Relaxed crystal structures

CaPtBe2 (R-3m), relaxed in r2SCAN:
{"group": "R-3m", "cell": {"a": 5.458, "c": 21.673}, "sites": [["Ca", "3a", 0, 0, 0], ["Ca", "6c", 0, 0, 0.1535], ["Pt", "3b", 0, 0, 0.5], ["Pt", "6c", 0, 0, 0.3113], ["Be", "18h", 0.4674, 0.5326, 0.0755]]}

Ca3Rh2Be2Si4 (Immm), relaxed in r2SCAN:
{"group": "Immm", "cell": {"a": 4.216, "b": 3.986, "c": 23.16}, "sites": [["Ca", "2a", 0, 0, 0], ["Ca", "4j", 0.5, 0, 0.3548], ["Rh", "4i", 0, 0, 0.249], ["Be", "4j", 0.5, 0, 0.0962], ["Si", "4j", 0.5, 0, 0.1962], ["Si", "4i", 0, 0, 0.4485]]}

Ca3Rh2Be2Si4 (Immm), relaxed in r2SCAN:
{"group": "Immm", "cell": {"a": 4.292, "b": 3.968, "c": 22.843}, "sites": [["Ca", "2a", 0, 0, 0], ["Ca", "4j", 0.5, 0, 0.3491], ["Be", "4i", 0, 0, 0.248], ["Si", "4j", 0.5, 0, 0.1083], ["Rh", "4j", 0.5, 0, 0.2117], ["Si", "4i", 0, 0, 0.4492]]}

Ca3Ir2Zn2Si4 (Immm), relaxed in r2SCAN:
{"group": "Immm", "cell": {"a": 4.156, "b": 4.122, "c": 24.07}, "sites": [["Ca", "2a", 0, 0, 0], ["Ca", "4j", 0.5, 0, 0.3524], ["Ir", "4i", 0, 0, 0.25], ["Zn", "4j", 0.5, 0, 0.0973], ["Si", "4j", 0.5, 0, 0.199], ["Si", "4i", 0, 0, 0.4513]]}

Ca3Ru2Ga2Si4 (Immm), relaxed in r2SCAN:
{"group": "Immm", "cell": {"a": 4.272, "b": 4.154, "c": 23.841}, "sites": [["Ca", "2a", 0, 0, 0], ["Ca", "4j", 0.5, 0, 0.3494], ["Ru", "4i", 0, 0, 0.25], ["Ga", "4j", 0.5, 0, 0.0999], ["Si", "4j", 0.5, 0, 0.2048], ["Si", "4i", 0, 0, 0.4514]]}

Ca3Os2Ga2Si4 (Immm), relaxed in r2SCAN:
{"group": "Immm", "cell": {"a": 4.256, "b": 4.157, "c": 23.972}, "sites": [["Ca", "2a", 0, 0, 0], ["Ca", "4j", 0.5, 0, 0.35], ["Os", "4i", 0, 0, 0.2502], ["Ga", "4j", 0.5, 0, 0.0991], ["Si", "4j", 0.5, 0, 0.2035], ["Si", "4i", 0, 0, 0.4517]]}

Ca3Ni2Cu2Si4 (Immm), relaxed in r2SCAN:
{"group": "Immm", "cell": {"a": 4.11, "b": 4.076, "c": 23.093}, "sites": [["Ca", "2a", 0, 0, 0], ["Ca", "4j", 0.5, 0, 0.35], ["Ni", "4i", 0, 0, 0.249], ["Cu", "4j", 0.5, 0, 0.1006], ["Si", "4j", 0.5, 0, 0.2036], ["Si", "4i", 0, 0, 0.4493]]}

Ca3Pt2Cu2Si4 (Immm), relaxed in r2SCAN:
{"group": "Immm", "cell": {"a": 4.189, "b": 4.098, "c": 23.842}, "sites": [["Ca", "2a", 0, 0, 0], ["Ca", "4j", 0.5, 0, 0.351], ["Cu", "4i", 0, 0, 0.2489], ["Pt", "4j", 0.5, 0, 0.0987], ["Si", "4j", 0.5, 0, 0.1987], ["Si", "4i", 0, 0, 0.4511]]}
